Relaxed structures from a DFT study of WCl5 adsorbed on hydroxylated monoclinic ZrO2(-111), with 4.5 bridging OH per nm²

They can include metastable forms and reference structures, such as a clean host or a free molecule. Learned potentials proposed many of the starting structures, and made any amorphous part.

A slab (Cl5H12O78WZr36, net moment 1 μB), relaxed in r2SCAN+rVV10 with the first 45 atoms held:
132
Lattice="11.9703 0 0 -4.9808 11.1149 0 0 0 31" pbc="T T F"
H 0.136 2.003 5.001
H 6.455 5.707 5.001
H 0.808 9.414 5
H 7.439 2.711 5.131
H 1.79 6.416 5.131
H -3.862 10.115 5.135
O -0.314 2.757 5.399
O 6.005 6.461 5.4
O 0.357 10.167 5.4
O 7.946 3.331 5.665
O 2.297 7.037 5.664
O -3.355 10.739 5.665
O 10.665 0.424 6.316
O 5.014 4.129 6.315
O -0.636 7.834 6.316
O 4.149 0.677 6.63
O 8.146 0.699 6.563
Zr 9.684 2.355 6.648
O -1.501 4.382 6.631
O 2.496 4.404 6.561
Zr 4.033 6.059 6.648
O -3.155 8.109 6.562
O 4.819 8.087 6.63
Zr -1.617 9.764 6.647
Zr 3.741 2.632 7.046
Zr -1.91 6.337 7.046
Zr 4.411 10.042 7.046
Zr 6.226 0.108 7.101
Zr 0.575 3.813 7.1
Zr 6.894 7.518 7.101
O 1.75 2.014 7.175
O 8.07 5.719 7.178
O 2.42 9.424 7.178
Zr 0.501 0.4 7.405
Zr 6.821 4.106 7.405
Zr 1.17 7.811 7.405
O 5.89 2.14 7.743
O 0.24 5.845 7.743
O 6.559 9.55 7.743
O -0.659 2.231 8.026
O 5.661 5.936 8.027
O 0.011 9.641 8.027
O 8.57 3.07 8.241
O 2.919 6.775 8.241
O -2.731 10.48 8.24
O 3.805 3.028 8.979
O -1.858 6.708 8.989
O 4.478 10.44 8.985
O 6.686 0.206 9.319
O 1.03 3.902 9.311
O 7.35 7.605 9.313
O 0.236 0.309 9.545
O 6.561 4.019 9.543
O 0.91 7.725 9.546
Zr 5.552 2.039 9.848
Zr -0.085 5.737 9.84
Zr 6.229 9.44 9.853
O 4.242 0.459 9.989
O -1.398 4.168 10.022
O 4.91 7.879 10.005
Zr -0.273 2.334 10.16
Zr 6.031 6.043 10.167
Zr 0.386 9.753 10.164
Zr 8.628 3.58 10.278
Zr 2.966 7.27 10.262
Zr -2.678 10.955 10.255
O 4.092 5.436 10.428
O -1.558 9.123 10.415
O 9.754 1.748 10.461
Zr 8.434 0.163 10.569
Zr 2.776 3.863 10.578
Zr -2.886 7.556 10.589
O 1.785 1.869 10.849
O 8.073 5.585 10.884
O 2.451 9.299 10.874
O 7.329 2.01 11.098
O 1.649 5.701 11.108
O -4.002 9.385 11.114
O 4.486 2.846 11.427
O -1.122 6.576 11.439
O 5.205 10.305 11.45
O -0.18 2.827 12.204
O 6.094 6.587 12.198
O 0.446 10.256 12.177
O 3.327 7.38 12.387
O -2.307 11.053 12.378
O 9.048 3.787 12.493
O 8.11 0.078 12.67
O 2.446 3.751 12.677
O -3.193 7.419 12.701
Zr 1.59 1.743 12.998
O 6.512 3.884 12.957
Zr 7.738 5.492 13.048
Zr 2.185 9.218 13.023
O 0.251 0.179 13.211
O 0.924 7.605 13.21
Zr 7.702 2.08 13.264
Zr 2.111 5.795 13.313
Zr -3.573 9.488 13.328
Zr 4.571 3.282 13.38
Zr -1.03 7.017 13.355
Zr 5.248 10.724 13.392
O 5.819 1.501 13.728
O 9.792 1.632 13.841
Zr -1.221 3.495 13.791
O 0.137 5.232 13.796
O 4.155 5.248 13.76
Zr 4.936 7.295 13.786
O -1.46 8.935 13.768
O 6.466 8.944 13.815
Zr -0.672 10.956 13.781
O 3.343 1.739 14.105
O 3.976 9.209 14.095
O -2.382 5.548 14.374
O 0.544 2.548 14.661
O 6.644 6.297 14.691
O 1.034 9.98 14.724
O 8.011 3.441 14.981
O 2.981 6.881 15.003
O -2.68 10.54 14.999
H 9.432 5.562 15.332
H 1.544 10.563 15.315
H 1.855 0.146 15.456
H 2.534 7.608 15.452
H 0.776 2.646 15.586
H 6.793 6.034 15.614
Cl 7.976 0.798 16.172
Cl 10.391 3.374 16.555
Cl 5.54 3.174 16.672
W 7.882 3.176 16.733
Cl 7.916 5.452 17.355
Cl 8.193 2.498 18.909

A slab (Cl5H12O78WZr36, net moment 1 μB), relaxed in r2SCAN+rVV10 with the first 45 atoms held:
132
Lattice="11.9703 0 0 -4.9808 11.1149 0 0 0 31" pbc="T T F"
H 0.136 2.003 5.001
H 6.455 5.707 5.001
H 0.808 9.414 5
H 7.439 2.711 5.131
H 1.79 6.416 5.131
H -3.862 10.115 5.135
O -0.314 2.757 5.399
O 6.005 6.461 5.4
O 0.357 10.167 5.4
O 7.946 3.331 5.665
O 2.297 7.037 5.664
O -3.355 10.739 5.665
O 10.665 0.424 6.316
O 5.014 4.129 6.315
O -0.636 7.834 6.316
O 4.149 0.677 6.63
O 8.146 0.699 6.563
Zr 9.684 2.355 6.648
O -1.501 4.382 6.631
O 2.496 4.404 6.561
Zr 4.033 6.059 6.648
O -3.155 8.109 6.562
O 4.819 8.087 6.63
Zr -1.617 9.764 6.647
Zr 3.741 2.632 7.046
Zr -1.91 6.337 7.046
Zr 4.411 10.042 7.046
Zr 6.226 0.108 7.101
Zr 0.575 3.813 7.1
Zr 6.894 7.518 7.101
O 1.75 2.014 7.175
O 8.07 5.719 7.178
O 2.42 9.424 7.178
Zr 0.501 0.4 7.405
Zr 6.821 4.106 7.405
Zr 1.17 7.811 7.405
O 5.89 2.14 7.743
O 0.24 5.845 7.743
O 6.559 9.55 7.743
O -0.659 2.231 8.026
O 5.661 5.936 8.027
O 0.011 9.641 8.027
O 8.57 3.07 8.241
O 2.919 6.775 8.241
O -2.731 10.48 8.24
O 3.787 3.007 8.994
O -1.84 6.729 8.983
O 4.473 10.459 8.968
O 6.691 0.206 9.316
O 1.03 3.889 9.319
O 7.348 7.591 9.316
O 0.243 0.325 9.538
O 6.57 4.023 9.549
O 0.917 7.732 9.554
Zr 5.547 2.042 9.833
Zr 6.223 9.435 9.842
Zr -0.085 5.739 9.852
O 4.245 0.475 9.996
O -1.405 4.173 10.003
O 4.908 7.859 9.993
Zr -0.262 2.324 10.173
Zr 6.022 6.045 10.196
Zr 0.393 9.761 10.157
Zr 8.635 3.58 10.262
Zr 2.97 7.257 10.276
Zr -2.684 10.996 10.259
O 4.074 5.425 10.418
O -1.539 9.144 10.446
O 9.755 1.742 10.47
Zr 8.461 0.144 10.577
Zr 2.756 3.847 10.611
Zr -2.869 7.57 10.555
O 1.777 1.88 10.921
O 8.098 5.588 10.895
O 2.441 9.315 10.909
O 7.291 2 11.112
O 1.636 5.682 11.11
O -3.979 9.406 11.052
O 4.564 2.925 11.45
O 5.141 10.212 11.379
O -1.13 6.574 11.456
O -0.203 2.935 12.187
O 6.068 6.492 12.234
O 0.465 10.326 12.185
O 8.983 3.67 12.434
O 3.316 7.333 12.393
O -2.288 11.067 12.379
O 2.431 3.752 12.724
O -3.184 7.508 12.664
O 0.129 0.238 12.845
O 8.277 0.17 12.752
Zr 7.821 5.535 13.046
Zr 2.17 9.183 13.037
Zr 1.518 1.711 13.157
Zr 7.622 2.107 13.211
O 0.881 7.638 13.16
Zr -3.588 9.534 13.217
Zr 2.111 5.817 13.314
Zr 4.56 3.312 13.394
O 6.594 3.906 13.39
Zr -1.102 7.071 13.389
Zr 5.297 10.579 13.391
O 6.473 8.906 13.62
Zr -1.206 3.757 13.683
O 5.819 1.508 13.787
O 0.158 5.309 13.838
O 4.152 5.252 13.842
Zr -0.652 10.982 13.754
Zr 4.936 7.251 13.916
O -1.548 9.017 13.928
O 3.962 9.136 14.012
O 3.391 1.78 14.093
O -2.35 5.519 14.13
O 9.357 2.251 14.496
O 0.277 2.57 14.707
O 6.747 6.339 14.718
O 1.051 9.991 14.713
O -3.095 10.981 14.725
O 2.88 6.882 14.994
H 9.364 1.83 15.375
H 1.612 10.415 15.39
O 5.81 10.986 15.409
H 2.5 7.583 15.535
H 0.156 2.2 15.598
H 7.072 6.631 15.575
H -3.384 10.913 15.649
Cl 8.174 0.202 16.627
Cl 5.224 8.255 16.604
W 5.559 10.671 17.138
Cl 10.961 1.825 17.641
Cl -4.186 10.142 17.624
Cl 4.772 10.18 19.242
